Relaxed point defects in Zr3AlC2 (P63/mmc)

Each is one defect in a periodic cell, named by the atoms that it adds and removes. Nearby atoms may have rearranged, and its site needn't be the most stable one. Unless it was free, the lattice is the bulk crystal's, which may come from another functional.

One Al vacancy (Al17C36Zr54), relaxed in r2SCAN:
107
Lattice="-10.0061 0 0 5.003 -8.6655 0 0 0 19.9385" pbc="T T T"
Zr -1.67 -8.66 0.011
Zr 1.67 -8.66 0.011
Zr -3.332 -5.781 0.011
Zr 0 -5.777 0.008
Zr 3.332 -5.781 0.011
Zr -5.003 -2.889 -0.001
Zr -1.662 -2.889 0.011
Zr 1.662 -2.889 0.011
Zr 0 0 0.038
C 0 -7.7 1.412
C -5.003 -4.836 1.422
C -1.665 -4.816 1.412
C 1.665 -4.816 1.412
C -6.69 -1.915 1.422
C -3.316 -1.915 1.422
C -3.342 -7.706 1.466
C 3.342 -7.706 1.466
C 0 -1.918 1.466
Zr -5.003 -6.705 2.634
Zr -1.658 -6.734 2.619
Zr 1.658 -6.734 2.619
Zr -6.671 -3.852 2.589
Zr -3.335 -3.852 2.589
Zr 0 -3.862 2.619
Zr -8.308 -0.98 2.634
Zr -5.003 -0.962 2.589
Zr -1.698 -0.98 2.634
Al -1.463 -8.654 4.985
Al 1.463 -8.654 4.985
Al 0 -5.777 4.985
Al -3.223 -5.606 4.985
Al 3.223 -5.606 4.985
Al -1.76 -3.071 4.985
Al 1.76 -3.071 4.985
Al -5.003 -2.889 4.985
Zr -5.003 -6.705 7.335
Zr -8.308 -0.98 7.335
Zr -1.698 -0.98 7.335
Zr -1.658 -6.734 7.35
Zr 1.658 -6.734 7.35
Zr -6.671 -3.852 7.38
Zr -3.335 -3.852 7.38
Zr 0 -3.862 7.35
Zr -5.003 -0.962 7.38
C -3.342 -7.706 8.503
C 3.342 -7.706 8.503
C -5.003 -4.836 8.547
C -6.69 -1.915 8.547
C -3.316 -1.915 8.547
C 0 -1.918 8.503
C 0 -7.7 8.558
C -1.665 -4.816 8.558
C 1.665 -4.816 8.558
Zr 0 0 9.931
Zr -1.67 -8.66 9.958
Zr 1.67 -8.66 9.958
Zr -3.332 -5.781 9.958
Zr 0 -5.777 9.961
Zr 3.332 -5.781 9.958
Zr -5.003 -2.889 9.971
Zr -1.662 -2.889 9.958
Zr 1.662 -2.889 9.958
C -5.003 -6.743 11.365
C -1.669 -6.74 11.376
C 1.669 -6.74 11.376
C -6.671 -3.852 11.372
C -3.335 -3.852 11.372
C 0 -3.85 11.376
C -8.341 -0.961 11.365
C -5.003 -0.962 11.372
C -1.665 -0.961 11.365
Zr -3.338 -7.704 12.555
Zr 0 -7.704 12.564
Zr 3.338 -7.704 12.555
Zr -5.003 -4.816 12.558
Zr -1.669 -4.814 12.564
Zr 1.669 -4.814 12.564
Zr -6.673 -1.925 12.558
Zr -3.333 -1.925 12.558
Zr 0 -1.922 12.555
Al -6.662 -5.783 14.954
Al -3.344 -5.783 14.954
Al 0 -5.777 14.954
Al -8.339 -2.878 14.954
Al -5.003 -2.889 14.954
Al -1.667 -2.878 14.954
Al -6.68 -0.005 14.954
Al -3.326 -0.005 14.954
Al 0 0 14.954
Zr 0 -7.704 17.344
Zr -5.003 -4.816 17.35
Zr -1.669 -4.814 17.344
Zr 1.669 -4.814 17.344
Zr -6.673 -1.925 17.35
Zr -3.333 -1.925 17.35
Zr -3.338 -7.704 17.353
Zr 3.338 -7.704 17.353
Zr 0 -1.922 17.353
C -5.003 -6.743 18.543
C -1.669 -6.74 18.532
C 1.669 -6.74 18.532
C -6.671 -3.852 18.536
C -3.335 -3.852 18.536
C 0 -3.85 18.532
C -8.341 -0.961 18.543
C -5.003 -0.962 18.536
C -1.665 -0.961 18.543
